Relaxed structures: F-43m CdTe(100) on P-3m1 SrMg2Sb2(10-11)

6 cells of CdTe(100) on 3 of SrMg2Sb2(10-11), with [011] along [2-1-1-3]; the film is strained by +2.2% and −4.5% in the plane and +1.8% along its normal. The learned potential PET-MAD placed the film on the substrate, for up to three pairs of terminations. DFT then relaxed up to 6 Å on each side of the interface, with the rest of the substrate held and the rest of the film rigid, and the same atoms of each slab alone.

The interface (42 Cd, 42 Mg, 42 Sb, 21 Sr and 42 Te atoms), relaxed in r2SCAN+rVV10:
189
Lattice="2.3568 8.8251 0 -14.1408 0 0 0 0 60.48" pbc="T T F"
Mg -9.428 2.51 7.275
Mg -4.714 2.51 7.275
Mg 0 2.51 7.275
Sb -11.784 3.942 7.634
Sb -7.07 3.942 7.634
Sb -2.357 3.942 7.634
Sr -9.427 6.354 7.993
Sr -4.714 6.354 7.993
Sr 0 6.354 7.993
Sb -11.784 8.712 8.151
Sb -7.071 8.712 8.151
Sb -2.357 8.712 8.151
Mg -11.784 1.259 9.037
Mg -7.07 1.259 9.037
Mg -2.356 1.259 9.037
Mg -11.781 4.345 10.486
Mg -7.068 4.345 10.486
Mg -2.354 4.345 10.486
Sb -9.427 5.801 11.279
Sb -4.714 5.801 11.279
Sb 0 5.801 11.279
Sr -11.784 8.229 11.544
Sr -7.071 8.229 11.544
Sr -2.357 8.229 11.544
Sb -11.784 1.799 11.833
Sb -7.07 1.799 11.833
Sb -2.357 1.799 11.833
Mg -9.427 3.223 12.625
Mg -4.714 3.223 12.625
Mg 0 3.223 12.625
Mg -9.427 6.258 14.111
Mg -4.714 6.258 14.111
Mg 0 6.258 14.111
Sb -11.784 7.683 14.903
Sb -7.07 7.683 14.903
Sb -2.357 7.683 14.903
Sr -11.784 1.272 15.177
Sr -7.07 1.272 15.177
Sr -2.357 1.272 15.177
Sb -9.427 3.687 15.452
Sb -4.714 3.687 15.452
Sb 0 3.687 15.452
Mg -11.784 5.111 16.244
Mg -7.07 5.111 16.244
Mg -2.357 5.111 16.244
Mg -11.784 8.147 17.73
Mg -7.07 8.147 17.73
Mg -2.357 8.147 17.73
Sb -11.784 0.746 18.522
Sb -7.07 0.746 18.522
Sb -2.357 0.746 18.522
Sr -9.427 3.161 18.797
Sr -4.714 3.161 18.797
Sr 0 3.161 18.797
Sb -11.784 5.575 19.072
Sb -7.07 5.575 19.072
Sb -2.357 5.575 19.072
Mg -9.427 7 19.863
Mg -4.714 7 19.863
Mg 0 7 19.863
Mg -11.784 1.21 21.349
Mg -7.07 1.21 21.349
Mg -2.357 1.21 21.349
Sb -9.427 2.634 22.141
Sb -4.714 2.634 22.141
Sb 0 2.634 22.141
Sr -11.784 5.049 22.416
Sr -7.07 5.049 22.416
Sr -2.357 5.049 22.416
Sb -9.427 7.463 22.691
Sb -4.714 7.463 22.691
Sb 0 7.463 22.691
Mg -9.427 0.063 23.482
Mg -4.714 0.063 23.482
Mg 0 0.063 23.482
Mg -9.427 3.098 24.968
Mg -4.714 3.098 24.968
Mg 0 3.098 24.968
Sb -11.784 4.522 25.76
Sb -7.07 4.522 25.76
Sb -2.357 4.522 25.76
Sr -4.712 6.933 26.004
Sr 0.005 6.92 26.02
Sr -9.433 6.958 26.023
Sb -9.402 0.535 26.303
Sb -4.716 0.497 26.3
Sb -0.011 0.503 26.334
Mg -11.782 1.931 27.077
Mg -2.379 1.93 27.077
Mg -7.028 1.952 27.097
Mg -2.477 4.937 28.539
Mg -11.804 4.905 28.593
Mg -7.046 5.07 28.579
Sb -4.757 6.516 29.304
Sb -0.068 6.261 29.432
Sb -9.454 6.452 29.422
Sr -9.375 0.09 29.613
Sr -2.41 8.719 29.659
Sr 2.249 8.768 29.793
Sb -2.538 2.315 29.875
Sb -11.768 2.352 29.864
Sb -7.045 2.493 29.995
Mg -0.109 3.491 30.398
Mg -4.656 4.083 30.567
Mg -9.475 3.797 30.783
Cd -8.823 7.17 32.096
Cd 0.529 5.832 32.163
Cd -5.577 1.97 32.483
Te -9.894 0.676 33.008
Te -3.092 8.129 33.089
Te 0.151 3.239 33.23
Te 1.68 8.028 33.278
Te -4.384 4.324 33.373
Te -9.024 4.768 33.446
Cd -7.724 0.045 34.722
Cd -11.858 1.938 34.679
Cd -0.837 8.088 34.791
Cd -2.083 3.627 34.898
Cd -6.663 4.592 35.013
Cd -10.882 6.372 34.992
Te -2.674 1.395 36.532
Te -7.169 2.281 36.512
Te -11.414 4.079 36.543
Te -1.468 5.855 36.516
Te -10.145 8.636 36.526
Te -5.969 6.838 36.554
Cd -0.581 0.442 38.175
Cd -4.901 1.913 38.175
Cd -9.222 3.383 38.175
Cd 0.598 4.854 38.175
Cd -3.723 6.325 38.175
Cd -8.044 7.796 38.175
Te -9.811 1.177 39.836
Te 0.009 2.648 39.836
Te -4.312 4.119 39.836
Te -8.633 5.59 39.836
Te 1.187 7.061 39.836
Te -3.134 8.531 39.836
Cd -7.651 0.442 41.496
Cd -11.972 1.913 41.496
Cd -2.152 3.383 41.496
Cd -6.472 4.854 41.496
Cd -10.793 6.325 41.496
Cd -0.973 7.796 41.496
Te -2.741 1.177 43.157
Te -7.062 2.648 43.157
Te -11.382 4.119 43.157
Te -1.562 5.59 43.157
Te -5.883 7.061 43.157
Te -10.204 8.531 43.157
Cd -0.581 0.442 44.817
Cd -4.901 1.913 44.817
Cd -9.222 3.383 44.817
Cd 0.598 4.854 44.817
Cd -3.723 6.325 44.817
Cd -8.044 7.796 44.817
Te -9.811 1.177 46.477
Te 0.009 2.648 46.477
Te -4.312 4.119 46.477
Te -8.633 5.59 46.477
Te 1.187 7.061 46.477
Te -3.134 8.531 46.477
Cd -7.651 0.442 48.138
Cd -11.972 1.913 48.138
Cd -2.152 3.383 48.138
Cd -6.472 4.854 48.138
Cd -10.793 6.325 48.138
Cd -0.973 7.796 48.138
Te -2.727 1.19 49.788
Te -7.084 2.638 49.788
Te -11.368 4.132 49.788
Te -1.585 5.58 49.788
Te -5.869 7.074 49.788
Te -10.226 8.522 49.788
Cd -4.905 1.913 51.437
Cd 0.595 4.854 51.437
Cd -8.047 7.796 51.437
Cd -0.582 0.445 51.489
Cd -9.224 3.387 51.489
Cd -3.724 6.328 51.489
Cd -7.663 0.438 53.222
Te -10.157 1.256 53.162
Te 0.333 2.575 53.17
Cd -2.164 3.38 53.222
Te -4.658 4.198 53.162
Te -8.309 5.517 53.17
Cd -10.805 6.322 53.222
Te 0.841 7.14 53.162
Te -2.809 8.459 53.17

The strained slab of F-43m CdTe(100) alone (42 Cd and 42 Te atoms), relaxed in r2SCAN+rVV10:
84
Lattice="2.3568 8.8251 0 -14.1408 0 0 0 0 33.6" pbc="T T F"
Cd -4.901 1.917 6.721
Cd 0.602 4.858 6.722
Cd -8.042 7.8 6.722
Te -9.686 1.52 6.786
Te -0.114 2.314 6.784
Te -4.187 4.462 6.785
Te -8.756 5.256 6.785
Te 1.312 7.403 6.785
Te -3.256 8.198 6.784
Cd -7.65 0.443 8.509
Cd -11.972 1.914 8.466
Cd -2.151 3.385 8.509
Cd -6.472 4.856 8.466
Cd -10.793 6.327 8.509
Cd -0.973 7.798 8.465
Te -2.767 1.174 10.162
Te -7.044 2.657 10.162
Te -11.409 4.116 10.162
Te -1.545 5.599 10.162
Te -5.909 7.058 10.162
Te -10.186 8.54 10.162
Cd -0.585 0.445 11.816
Cd -4.906 1.915 11.816
Cd -9.227 3.386 11.816
Cd 0.593 4.857 11.816
Cd -3.728 6.328 11.816
Cd -8.048 7.799 11.816
Te -9.816 1.18 13.477
Te 0.004 2.651 13.477
Te -4.317 4.122 13.477
Te -8.638 5.593 13.477
Te 1.182 7.064 13.477
Te -3.138 8.534 13.477
Cd -7.656 0.445 15.137
Cd -11.976 1.915 15.137
Cd -2.156 3.386 15.137
Cd -6.477 4.857 15.137
Cd -10.798 6.328 15.137
Cd -0.978 7.799 15.137
Te -2.746 1.18 16.798
Te -7.066 2.651 16.798
Te -11.387 4.122 16.798
Te -1.567 5.593 16.798
Te -5.888 7.064 16.798
Te -10.209 8.534 16.798
Cd -0.585 0.445 18.458
Cd -4.906 1.915 18.458
Cd -9.227 3.386 18.458
Cd 0.593 4.857 18.458
Cd -3.728 6.328 18.458
Cd -8.048 7.799 18.458
Te -9.816 1.18 20.119
Te 0.004 2.651 20.119
Te -4.317 4.122 20.119
Te -8.638 5.593 20.119
Te 1.182 7.064 20.119
Te -3.138 8.534 20.119
Cd -7.656 0.445 21.779
Cd -11.976 1.915 21.779
Cd -2.156 3.386 21.779
Cd -6.477 4.857 21.779
Cd -10.798 6.328 21.779
Cd -0.978 7.799 21.779
Te -2.731 1.193 23.429
Te -7.089 2.641 23.429
Te -11.373 4.135 23.429
Te -1.59 5.583 23.429
Te -5.874 7.077 23.429
Te -10.231 8.525 23.429
Cd -0.587 0.448 25.13
Cd -4.91 1.916 25.078
Cd -9.228 3.39 25.13
Cd 0.59 4.857 25.078
Cd -3.729 6.331 25.13
Cd -8.052 7.799 25.078
Te -10.162 1.259 26.803
Te 0.328 2.578 26.811
Te -4.662 4.201 26.803
Te -8.313 5.52 26.811
Te 0.837 7.143 26.803
Te -2.814 8.462 26.811
Cd -7.668 0.441 26.863
Cd -2.169 3.383 26.863
Cd -10.81 6.325 26.863

The interface (42 Cd, 42 Mg, 42 Sb, 21 Sr and 42 Te atoms), relaxed in r2SCAN+rVV10:
189
Lattice="2.3568 8.8251 0 -14.1408 0 0 0 0 64" pbc="T T F"
Mg -9.428 2.51 7.295
Mg -4.714 2.51 7.295
Mg 0 2.51 7.295
Sb -11.784 3.942 7.653
Sb -7.07 3.942 7.653
Sb -2.357 3.942 7.653
Sr -9.427 6.354 8.012
Sr -4.714 6.354 8.012
Sr 0 6.354 8.012
Sb -11.784 8.712 8.171
Sb -7.071 8.712 8.171
Sb -2.357 8.712 8.171
Mg -11.784 1.259 9.056
Mg -7.07 1.259 9.056
Mg -2.356 1.259 9.056
Mg -11.781 4.345 10.505
Mg -7.068 4.345 10.505
Mg -2.354 4.345 10.505
Sb -9.427 5.801 11.299
Sb -4.714 5.801 11.299
Sb 0 5.801 11.299
Sr -11.784 8.229 11.563
Sr -7.071 8.229 11.563
Sr -2.357 8.229 11.563
Sb -11.784 1.799 11.853
Sb -7.07 1.799 11.853
Sb -2.357 1.799 11.853
Mg -9.427 3.223 12.644
Mg -4.714 3.223 12.644
Mg 0 3.223 12.644
Mg -9.427 6.258 14.13
Mg -4.714 6.258 14.13
Mg 0 6.258 14.13
Sb -11.784 7.683 14.922
Sb -7.07 7.683 14.922
Sb -2.357 7.683 14.922
Sr -11.784 1.272 15.197
Sr -7.07 1.272 15.197
Sr -2.357 1.272 15.197
Sb -9.427 3.687 15.472
Sb -4.714 3.687 15.472
Sb 0 3.687 15.472
Mg -11.784 5.111 16.264
Mg -7.07 5.111 16.264
Mg -2.357 5.111 16.264
Mg -11.784 8.147 17.75
Mg -7.07 8.147 17.75
Mg -2.357 8.147 17.75
Sb -11.784 0.746 18.541
Sb -7.07 0.746 18.541
Sb -2.357 0.746 18.541
Sr -9.427 3.161 18.816
Sr -4.714 3.161 18.816
Sr 0 3.161 18.816
Sb -11.784 5.575 19.091
Sb -7.07 5.575 19.091
Sb -2.357 5.575 19.091
Mg -9.427 7 19.883
Mg -4.714 7 19.883
Mg 0 7 19.883
Mg -11.784 1.21 21.369
Mg -7.07 1.21 21.369
Mg -2.357 1.21 21.369
Sb -9.427 2.634 22.16
Sb -4.714 2.634 22.16
Sb 0 2.634 22.16
Sr -11.784 5.049 22.435
Sr -7.07 5.049 22.435
Sr -2.357 5.049 22.435
Sb -9.427 7.463 22.71
Sb -4.714 7.463 22.71
Sb 0 7.463 22.71
Mg -9.427 0.063 23.502
Mg -4.714 0.063 23.502
Mg 0 0.063 23.502
Mg -9.427 3.098 24.988
Mg -4.714 3.098 24.988
Mg 0 3.098 24.988
Sb -11.784 4.522 25.779
Sb -7.07 4.522 25.779
Sb -2.357 4.522 25.779
Sr -9.43 6.934 26.048
Sr -4.703 6.929 26.047
Sr 0.008 6.924 26.106
Sb -9.41 0.524 26.321
Sb -4.705 0.517 26.346
Sb 0.006 0.53 26.352
Mg -11.762 1.962 27.125
Mg -7.051 1.955 27.148
Mg -2.36 1.964 27.126
Mg -11.787 5.02 28.607
Mg -7.12 5.011 28.581
Mg -2.306 5.042 28.603
Sb -4.734 6.42 29.407
Sb -9.439 6.459 29.412
Sb 0.021 6.41 29.568
Sr -7.071 8.804 29.596
Sr -11.784 8.814 29.694
Sr -2.35 8.795 29.721
Sb -11.72 2.389 29.958
Sb -7.074 2.369 30.008
Sb -2.365 2.41 29.97
Mg -4.726 3.809 30.344
Mg -9.407 3.847 30.571
Mg 0.044 3.801 30.581
Te -3.287 7.049 32.63
Te -0.037 1.841 32.848
Te -8.408 5.445 32.785
Cd -1.506 7.153 34.708
Cd -12.364 1.402 34.817
Cd -7.021 4.168 34.79
Cd -4.591 8.127 34.765
Cd -10.06 5.478 34.936
Cd -1.646 2.38 34.966
Te -6.926 1.736 36.242
Te -2.665 0.239 36.444
Te -11.166 3.38 36.425
Te -1.384 4.783 36.372
Te -5.739 6.149 36.444
Te -10.016 7.864 36.413
Cd -4.81 1.113 38.062
Cd -9 2.508 38.053
Cd 0.747 4.04 38.069
Cd -3.541 5.472 38.067
Cd -7.871 6.982 38.068
Cd 1.92 8.42 38.076
Te -9.659 0.346 39.718
Te 0.161 1.817 39.718
Te -4.16 3.287 39.718
Te -8.481 4.758 39.718
Te 1.339 6.229 39.718
Te -2.982 7.7 39.718
Cd -11.819 1.081 41.379
Cd -1.999 2.552 41.379
Cd -6.32 4.023 41.379
Cd -10.641 5.494 41.379
Cd -0.821 6.965 41.379
Cd -5.142 8.435 41.379
Te -2.589 0.346 43.039
Te -6.91 1.817 43.039
Te -11.23 3.287 43.039
Te -1.41 4.758 43.039
Te -5.731 6.229 43.039
Te -10.052 7.7 43.039
Cd -4.749 1.081 44.7
Cd -9.07 2.552 44.7
Cd 0.75 4.023 44.7
Cd -3.571 5.494 44.7
Cd -7.892 6.965 44.7
Cd 1.928 8.435 44.7
Te -9.659 0.346 46.36
Te 0.161 1.817 46.36
Te -4.16 3.287 46.36
Te -8.481 4.758 46.36
Te 1.339 6.229 46.36
Te -2.982 7.7 46.36
Cd -11.819 1.081 48.02
Cd -1.999 2.552 48.02
Cd -6.32 4.023 48.02
Cd -10.641 5.494 48.02
Cd -0.821 6.965 48.02
Cd -5.142 8.435 48.02
Te -2.589 0.346 49.681
Te -6.91 1.817 49.681
Te -11.23 3.287 49.681
Te -1.41 4.758 49.681
Te -5.731 6.229 49.681
Te -10.052 7.7 49.681
Cd -4.764 1.105 51.334
Cd -9.048 2.536 51.336
Cd 0.735 4.047 51.334
Cd -3.549 5.477 51.336
Cd -7.907 6.988 51.334
Cd 1.95 8.419 51.336
Te -9.664 0.35 53.04
Te 0.159 1.821 52.979
Te -4.165 3.292 53.04
Te -8.483 4.762 52.979
Te 1.334 6.234 53.04
Te -2.984 7.704 52.979
Cd -11.657 1.633 54.573
Cd -2.17 1.992 54.571
Cd -6.158 4.575 54.573
Cd -10.811 4.934 54.571
Cd -0.659 7.517 54.573
Cd -5.312 7.875 54.571
Te -2.604 0.342 56.643
Te -11.246 3.283 56.643
Te -5.747 6.225 56.643

The strained slab of F-43m CdTe(100) alone (42 Cd and 42 Te atoms), relaxed in r2SCAN+rVV10:
84
Lattice="2.3568 8.8251 0 -14.1408 0 0 0 0 38.4" pbc="T T F"
Te 0.14 1.776 7.261
Te -8.497 4.727 7.26
Te -2.998 7.67 7.26
Cd -12.386 1.264 9.33
Cd -1.437 2.4 9.327
Cd -6.882 4.217 9.329
Cd -10.081 5.331 9.327
Cd -1.383 7.16 9.329
Cd -4.579 8.283 9.327
Te -2.591 0.361 10.927
Te -6.909 1.831 10.861
Te -11.235 3.294 10.925
Te -1.409 4.773 10.861
Te -5.732 6.244 10.926
Te -10.053 7.705 10.862
Cd -4.762 1.106 12.567
Cd -9.065 2.529 12.564
Cd 0.738 4.048 12.567
Cd -3.565 5.471 12.564
Cd -7.903 6.989 12.567
Cd 1.934 8.413 12.564
Te -9.665 0.349 14.218
Te 0.155 1.819 14.218
Te -4.166 3.29 14.218
Te -8.487 4.761 14.218
Te 1.333 6.232 14.218
Te -2.988 7.703 14.218
Cd -11.826 1.084 15.878
Cd -2.006 2.555 15.878
Cd -6.326 4.026 15.878
Cd -10.647 5.497 15.878
Cd -0.827 6.968 15.878
Cd -5.148 8.438 15.878
Te -2.595 0.349 17.539
Te -6.916 1.819 17.539
Te -11.236 3.29 17.539
Te -1.416 4.761 17.539
Te -5.737 6.232 17.539
Te -10.058 7.703 17.539
Cd -4.755 1.084 19.199
Cd -9.076 2.555 19.199
Cd 0.744 4.026 19.199
Cd -3.577 5.497 19.199
Cd -7.898 6.968 19.199
Cd 1.922 8.438 19.199
Te -9.665 0.349 20.86
Te 0.155 1.819 20.86
Te -4.166 3.29 20.86
Te -8.487 4.761 20.86
Te 1.333 6.232 20.86
Te -2.988 7.703 20.86
Cd -11.826 1.084 22.52
Cd -2.006 2.555 22.52
Cd -6.326 4.026 22.52
Cd -10.647 5.497 22.52
Cd -0.827 6.968 22.52
Cd -5.148 8.438 22.52
Te -2.595 0.349 24.181
Te -6.916 1.819 24.181
Te -11.236 3.29 24.181
Te -1.416 4.761 24.181
Te -5.737 6.232 24.181
Te -10.058 7.703 24.181
Cd -4.77 1.108 25.834
Cd -9.054 2.539 25.836
Cd 0.729 4.05 25.834
Cd -3.555 5.48 25.836
Cd -7.913 6.991 25.834
Cd 1.944 8.422 25.836
Te -9.67 0.353 27.54
Te 0.153 1.824 27.479
Te -4.171 3.295 27.54
Te -8.489 4.765 27.479
Te 1.328 6.237 27.54
Te -2.99 7.707 27.479
Cd -11.663 1.636 29.072
Cd -2.176 1.995 29.071
Cd -6.164 4.578 29.072
Cd -10.817 4.937 29.071
Cd -0.665 7.52 29.072
Cd -5.318 7.878 29.071
Te -2.61 0.345 31.143
Te -11.252 3.286 31.143
Te -5.753 6.228 31.143
